Relaxed surfaces of AgZnIn4 (I422)

Miller indices refer to the conventional cell with roughly a = 6.8 Å, c = 5.5 Å. A slab's termination, or an adsorbate's site, needn't be the most stable one. Unless it was free, the lattice is the bulk crystal's, which may come from another functional.

A (110) slab (3 Ag, 12 In and 3 Zn atoms), relaxed in r2SCAN with the first 6 atoms held:
18
Lattice="5.5118 0 0 2.7559 4.9077 0 0 0 27.5971" pbc="T T F"
In 1.378 2.454 12.108
Ag 0 0 13.036
Zn 2.756 0 13.036
In 4.134 2.454 13.963
In 1.378 0.928 15.489
In 6.89 3.98 15.489
In 4.134 2.454 7.472
Zn 0 0 8.2
Ag 2.756 0 8.203
In 1.378 2.454 9.003
In 4.14 0.94 10.636
In 4.128 3.968 10.636
In 4.134 2.454 17.14
Zn 0 0 17.896
Ag 2.756 0 17.883
In 1.378 2.454 19.163
In 4.148 0.852 20.463
In 4.12 4.056 20.463

A (110) slab (6 Ag, 24 In and 6 Zn atoms), relaxed in r2SCAN with the first 16 atoms held:
36
Lattice="5.6286 0 0 0.2312 9.6118 0 0 0 29.1232" pbc="T T F"
In 4.145 0.747 12.108
In 4.414 4.059 12.108
In 1.446 5.553 12.108
In 1.715 8.865 12.108
In 1.465 2.403 13.634
In 4.395 7.209 13.634
Zn 0 0 14.562
Ag 4.279 2.403 14.562
Zn 2.93 4.806 14.562
Ag 1.581 7.209 14.562
In 2.814 0 15.489
In 0.116 4.806 15.489
In 0.134 1.656 17.015
In 2.796 3.15 17.015
In 3.064 6.462 17.015
In 5.725 7.956 17.015
In 5.414 1.717 7.232
In 2.595 2.956 7.386
In 0.142 4.801 8.66
In 2.993 9.593 8.697
Ag 2.943 4.853 9.633
Zn 1.575 7.208 9.647
Ag 5.829 9.588 9.632
Zn 4.266 2.434 9.839
In 4.404 7.199 10.428
In 1.441 2.402 10.578
In 2.822 0.01 18.565
In 0.117 4.824 18.779
Ag 5.856 9.586 19.309
Zn 4.333 2.453 19.476
Ag 2.936 4.824 19.472
Zn 1.542 7.174 19.506
In 1.561 2.398 20.498
In 4.325 7.258 20.515
In 1.811 9.014 21.801
In 4.37 0.803 21.899

A (211) slab (5 Ag, 20 In and 5 Zn atoms), relaxed in r2SCAN with the first 8 atoms held:
30
Lattice="5.6286 0 0 1.5805 8.7208 0 0 0 26.5705" pbc="T T F"
Ag 2.93 3.973 11.257
Zn 1.581 5.959 12.609
In 4.414 1.974 12.865
In 3.045 8.467 13.194
In 4.395 5.437 13.376
In 1.446 3.209 13.706
Ag 5.86 7.945 13.961
Zn 2.93 1.211 15.314
In 5.864 2.845 7.489
Zn 3.013 6.799 7.539
In 2.733 0.643 7.735
In 5.81 6.246 7.732
In 3.036 4.066 8.066
Ag 5.556 0.073 8.55
Zn 4.196 1.996 9.91
In 3.015 6.786 10.321
In 5.753 4.554 10.371
In 1.398 1.555 10.657
In 5.689 7.943 10.963
In 1.667 5.918 15.591
In 4.457 3.644 15.951
In 5.705 0.637 16.199
In 4.318 7.112 16.259
Ag 1.665 3.153 16.665
Zn 5.995 5.067 18.085
In 2.83 1.077 18.506
In 1.7 7.606 18.811
In 3.175 4.49 18.887
In 5.62 2.306 19.086
Ag 4.516 7.025 19.058

A (321) slab (6 Ag, 24 In and 6 Zn atoms), relaxed in r2SCAN with the first 15 atoms held:
36
Lattice="5.6286 0 0 -1.1182 12.9784 0 0 0 25.1321" pbc="T T F"
In 2.814 1.505 10.613
Ag 4.279 4.08 10.663
In 1.715 10.99 10.835
In 4.376 12.373 11.4
Zn 2.93 6.305 11.572
In 4.395 8.88 11.621
In 0.116 5.954 12.43
Ag 1.581 8.529 12.48
In 0.134 2.461 12.652
In 2.796 3.844 13.217
In 2.814 0.351 13.439
Zn 0.231 10.754 13.389
In 3.045 10.403 14.248
Ag 0 0 14.297
In 3.064 6.91 14.469
In 1.71 2.398 7.455
In 4.536 3.686 7.684
In 4.096 0.107 7.972
Zn 1.62 10.515 8.135
In 4.432 10.05 8.628
Ag 0.155 12.716 8.783
In 4.507 6.609 8.984
In 1.664 7.942 9.358
In 1.486 4.545 9.78
Zn -0.034 1.851 9.856
In 0.1 8.172 14.875
Zn 4.386 2.207 15.267
In 0.186 4.708 15.338
In 1.578 1.88 15.946
Ag 3.008 4.397 16.085
In 0.027 11.185 16.392
In 2.771 12.533 16.703
Zn 1.623 6.506 17.064
In 3.008 9.182 17.21
Ag 0.223 8.679 17.649
In 4.413 6.262 17.731

A (101) slab (4 Ag, 16 In and 4 Zn atoms), relaxed in r2SCAN with the first 12 atoms held:
24
Lattice="5.6286 0 0 1.3493 5.4644 0 0 0 30.323" pbc="T T F"
In 5.494 2.932 11.516
Ag 0 0 11.924
In 2.814 0.833 12.332
In 2.814 3.574 13.674
Zn 5.629 4.408 14.082
In 5.763 1.476 14.49
In 2.796 0.819 15.833
Ag 4.279 3.351 16.241
In 1.465 4.184 16.649
In 5.744 1.461 17.991
Zn 2.93 2.294 18.399
In 4.414 4.827 18.807
In 3.352 4.924 7.166
Ag 2.805 2.155 7.732
In 5.676 2.849 8.018
In 4.346 0.206 9.281
Zn 1.45 1.013 9.818
In 2.851 3.608 10.213
In 1.446 4.165 20.1
Ag 1.546 1.278 20.485
In 4.29 2.084 21.037
In 4.256 4.908 22.371
Zn 0.164 0.103 22.603
In 0.926 2.821 23.167
